Relaxed surfaces of In3Pt2Cs (P4/nmm)

Miller indices refer to the conventional cell with roughly a = 4.5 Å, c = 16.9 Å. A slab's termination, or an adsorbate's site, needn't be the most stable one. Unless it was free, the lattice is the bulk crystal's, which may come from another functional.

A (001) slab (2 Cs, 6 In and 4 Pt atoms), relaxed in r2SCAN+rVV10:
12
Lattice="4.6531 0 0 0 4.6531 0 0 0 28.5787" pbc="T T F"
Cs 2.327 0 8.099
Pt 0 2.327 9.901
In 0 0 11.217
In 2.327 2.327 11.217
Pt 2.327 0 12.748
In 0 0 14.289
In 2.327 2.327 14.289
Pt 0 2.327 15.831
In 0 0 17.361
In 2.327 2.327 17.361
Pt 2.327 0 18.678
Cs 0 2.327 20.48
